Relaxed structures: Fm-3m CaF2(110) on Fd-3m La2Hf2O7(110)

4 cells of CaF2(110) on 1 of La2Hf2O7(110), with [1-10] along [1-10]; the film is strained by −1.1% and −1.1% in the plane and +1.0% along its normal. The learned potential PET-MAD placed the film on the substrate, for up to three pairs of terminations. DFT then relaxed up to 6 Å on each side of the interface, with the rest of the substrate held and the rest of the film rigid, and the same atoms of each slab alone.

The strained slab of Fm-3m CaF2(110) alone (40 Ca and 80 F atoms), relaxed in r2SCAN+rVV10:
120
Lattice="7.5917 0 0 0 10.7363 0 0 0 30.72" pbc="T T F"
F 0 0.18 6.638
F 3.796 0.18 6.638
F 0 2.763 6.64
F 3.796 2.763 6.64
F 0 5.548 6.638
F 3.796 5.548 6.638
F 0 8.131 6.64
F 3.796 8.131 6.64
Ca 1.898 1.472 6.804
Ca 5.694 1.472 6.804
Ca 1.898 6.84 6.804
Ca 5.694 6.84 6.804
Ca 0 4.156 8.511
Ca 3.795 4.156 8.511
Ca 0 9.524 8.511
Ca 3.795 9.524 8.511
F 1.898 0.132 8.607
F 5.693 0.132 8.607
F 1.898 2.812 8.607
F 5.693 2.812 8.607
F 1.898 5.5 8.607
F 5.693 5.5 8.607
F 1.898 8.18 8.607
F 5.693 8.18 8.607
F 3.795 0.12 10.511
F 7.591 0.12 10.511
Ca 1.897 1.472 10.542
Ca 5.693 1.472 10.542
F 3.795 2.824 10.511
F 7.591 2.824 10.511
F 3.795 5.489 10.511
F 7.591 5.489 10.511
Ca 1.897 6.84 10.542
Ca 5.693 6.84 10.542
F 3.795 8.192 10.511
F 7.591 8.192 10.511
F 1.896 0.139 12.452
F 5.692 0.139 12.452
F 1.897 2.806 12.452
F 5.692 2.806 12.452
Ca 3.795 4.157 12.452
Ca 7.59 4.157 12.452
F 1.896 5.507 12.452
F 5.692 5.507 12.452
F 1.897 8.174 12.452
F 5.692 8.174 12.452
Ca 3.795 9.525 12.452
Ca 7.59 9.525 12.452
F 3.795 0.121 14.391
F 7.591 0.121 14.391
Ca 1.897 1.473 14.391
Ca 5.692 1.473 14.391
F 3.794 2.823 14.391
F 7.59 2.823 14.391
F 3.795 5.49 14.391
F 7.591 5.49 14.391
Ca 1.897 6.841 14.391
Ca 5.692 6.841 14.391
F 3.794 8.191 14.391
F 7.59 8.191 14.391
F 1.896 0.139 16.329
F 5.692 0.139 16.329
F 1.897 2.806 16.329
F 5.692 2.806 16.329
Ca 3.795 4.157 16.329
Ca 7.59 4.157 16.329
F 1.896 5.507 16.329
F 5.692 5.507 16.329
F 1.897 8.174 16.329
F 5.692 8.174 16.329
Ca 3.795 9.525 16.329
Ca 7.59 9.525 16.329
F 3.795 0.121 18.268
F 7.591 0.121 18.268
Ca 1.897 1.473 18.268
Ca 5.692 1.473 18.268
F 3.794 2.823 18.268
F 7.59 2.823 18.268
F 3.795 5.49 18.268
F 7.591 5.49 18.268
Ca 1.897 6.841 18.268
Ca 5.692 6.841 18.268
F 3.794 8.191 18.268
F 7.59 8.191 18.268
F 1.898 0.14 20.217
F 5.693 0.14 20.217
F 1.898 2.802 20.218
F 5.694 2.802 20.218
Ca 3.795 4.156 20.186
Ca 7.591 4.156 20.186
F 1.898 5.508 20.217
F 5.693 5.508 20.217
F 1.898 8.17 20.218
F 5.694 8.17 20.218
Ca 3.795 9.524 20.186
Ca 7.591 9.524 20.186
F 0.001 0.127 22.123
F 3.797 0.127 22.123
F 0 2.816 22.124
F 3.796 2.816 22.124
F 0.001 5.495 22.123
F 3.797 5.495 22.123
F 0 8.184 22.124
F 3.796 8.184 22.124
Ca 1.898 1.471 22.222
Ca 5.694 1.471 22.222
Ca 1.898 6.839 22.222
Ca 5.694 6.839 22.222
Ca 0.002 4.154 23.921
Ca 3.797 4.154 23.921
Ca 0.002 9.522 23.921
Ca 3.797 9.522 23.921
F 1.9 0.073 24.1
F 5.696 0.073 24.1
F 1.899 2.866 24.108
F 5.695 2.866 24.108
F 1.9 5.441 24.1
F 5.696 5.441 24.1
F 1.899 8.234 24.108
F 5.695 8.234 24.108
